Relaxed surfaces of BeAu2O4FH (P21/m)

Miller indices refer to the conventional cell with roughly a = 6.7 Å, b = 6.7 Å, c = 9.7 Å, beta = 96.9°. A slab's termination, or an adsorbate's site, needn't be the most stable one. Unless it was free, the lattice is the bulk crystal's, which may come from another functional.

A (001) slab (16 Au, 8 Be, 8 F, 8 H and 32 O atoms), relaxed in r2SCAN+rVV10:
72
Lattice="6.6407 0 0 0 6.78 0 0 0 33.1662" pbc="T T F"
F 0.327 1.695 7.266
F 3.101 1.695 7.397
Be 1.686 1.695 7.836
H 0.458 5.085 8.126
H 4.463 5.085 8.448
O 1.65 0.293 8.82
O 1.65 3.097 8.82
O 3.544 5.085 8.784
O 6.384 5.085 8.796
Au 3.309 0.02 9.837
Au 3.309 3.37 9.837
Au 0.008 0.031 9.853
Au 0.008 3.359 9.853
O 0.263 1.695 10.895
O 3.037 1.695 10.869
O 4.973 3.701 10.893
O 4.973 6.469 10.893
Be 1.668 1.695 11.742
Be 4.967 5.085 11.723
O 1.666 0.314 12.566
O 1.666 3.076 12.566
O 3.572 5.085 12.579
O 6.367 5.085 12.568
Au 3.331 3.412 13.619
Au 6.63 3.409 13.597
Au 3.331 6.758 13.619
Au 6.63 6.761 13.597
O 0.278 1.695 14.586
O 3.246 1.695 14.624
O 4.99 3.724 14.641
O 4.99 6.446 14.641
H 2.666 1.695 15.459
H 6.388 1.695 15.462
Be 5.02 5.085 15.568
F 6.366 5.085 16.275
F 3.729 5.085 16.361
F 2.106 1.695 16.805
F 6.109 1.695 16.892
Be 0.815 1.695 17.598
H 3.168 5.085 17.707
H 6.087 5.085 17.704
O 0.845 0.334 18.525
O 0.845 3.056 18.525
O 2.588 5.085 18.542
O 5.556 5.085 18.58
Au 2.503 0.022 19.547
Au 2.503 3.368 19.547
Au 5.845 0.019 19.569
Au 5.845 3.371 19.569
O 2.262 1.695 20.587
O 6.108 1.695 20.598
O 4.168 3.704 20.6
O 4.168 6.466 20.6
Be 0.867 1.695 21.443
Be 4.166 5.085 21.424
O 0.861 0.311 22.273
O 0.861 3.079 22.273
O 2.797 5.085 22.297
O 5.572 5.085 22.271
Au 2.525 3.41 23.329
Au 5.826 3.421 23.314
Au 5.826 6.749 23.314
Au 2.525 6.76 23.329
O 4.184 3.683 24.347
O 4.184 6.487 24.347
O 2.29 1.695 24.382
O 6.091 1.695 24.37
H 1.371 1.695 24.718
H 5.376 1.695 25.04
Be 4.148 5.085 25.33
F 2.733 5.085 25.769
F 5.507 5.085 25.901

A (001) slab (24 Au, 12 Be, 12 F, 12 H and 48 O atoms), relaxed in r2SCAN+rVV10 with the first 40 atoms held:
108
Lattice="6.6407 0 0 0 6.78 0 0 0 42.8624" pbc="T T F"
F 6.37 5.085 16.28
F 3.732 5.085 16.36
F 2.103 1.695 16.806
F 6.105 1.695 16.886
Be 0.809 1.695 17.596
H 3.164 5.085 17.703
H 6.083 5.085 17.705
O 0.837 0.334 18.522
O 0.837 3.056 18.522
O 2.58 5.085 18.536
O 5.55 5.085 18.58
Au 2.498 0.021 19.541
Au 2.498 3.369 19.541
Au 5.839 0.019 19.569
Au 5.839 3.371 19.569
O 2.261 1.695 20.581
O 6.105 1.695 20.598
O 4.16 3.704 20.597
O 4.16 6.466 20.597
Be 0.869 1.695 21.437
Be 4.159 5.085 21.426
O 0.868 0.314 22.265
O 0.868 3.076 22.265
O 2.767 5.085 22.281
O 5.563 5.085 22.264
Au 2.53 3.411 23.321
Au 5.829 3.409 23.293
Au 2.53 6.759 23.321
Au 5.829 6.761 23.293
O 2.448 1.695 24.327
O 6.118 1.695 24.282
O 4.191 3.724 24.34
O 4.191 6.446 24.34
H 1.864 1.695 25.159
H 5.585 1.695 25.157
Be 4.219 5.085 25.266
F 5.563 5.085 25.976
F 2.925 5.085 26.056
F 1.296 1.695 26.502
F 5.299 1.695 26.582
F 0.318 1.695 7.281
F 3.094 1.695 7.393
Be 1.683 1.695 7.841
H 0.465 5.085 8.132
H 4.469 5.085 8.451
O 1.654 0.293 8.822
O 1.654 3.097 8.822
O 3.55 5.085 8.786
O 6.39 5.085 8.8
Au 3.314 0.02 9.838
Au 3.314 3.37 9.838
Au 0.013 0.03 9.857
Au 0.013 3.36 9.857
O 0.268 1.695 10.899
O 3.041 1.695 10.87
O 4.977 3.701 10.895
O 4.977 6.469 10.895
Be 1.673 1.695 11.744
Be 4.972 5.085 11.725
O 1.673 0.314 12.568
O 1.673 3.076 12.568
O 3.578 5.085 12.582
O 6.373 5.085 12.569
Au 3.337 3.412 13.622
Au 6.636 3.409 13.598
Au 3.337 6.758 13.622
Au 6.636 6.761 13.598
O 0.282 1.695 14.587
O 3.252 1.695 14.627
O 4.996 3.724 14.643
O 4.996 6.446 14.643
H 2.671 1.695 15.461
H 6.39 1.695 15.461
Be 5.025 5.085 15.57
Be 0.002 1.695 27.292
H 2.357 5.085 27.401
H 5.278 5.085 27.401
O 0.031 0.334 28.219
O 0.031 3.056 28.219
O 1.776 5.085 28.235
O 4.745 5.085 28.276
Au 1.691 0.022 29.241
Au 1.691 3.368 29.241
Au 5.033 0.019 29.265
Au 5.033 3.371 29.265
O 1.45 1.695 30.28
O 5.296 1.695 30.293
O 3.355 3.704 30.294
O 3.355 6.466 30.294
Be 0.056 1.695 31.137
Be 3.354 5.085 31.118
O 0.051 0.311 31.967
O 0.051 3.079 31.967
O 1.986 5.085 31.992
O 4.76 5.085 31.963
Au 1.714 3.41 33.024
Au 5.015 3.42 33.005
Au 5.015 6.75 33.005
Au 1.714 6.76 33.024
O 3.374 3.683 34.04
O 3.374 6.487 34.04
O 1.478 1.695 34.077
O 5.279 1.695 34.063
H 0.558 1.695 34.412
H 4.563 1.695 34.731
Be 3.345 5.085 35.021
F 1.934 5.085 35.47
F 4.709 5.085 35.581
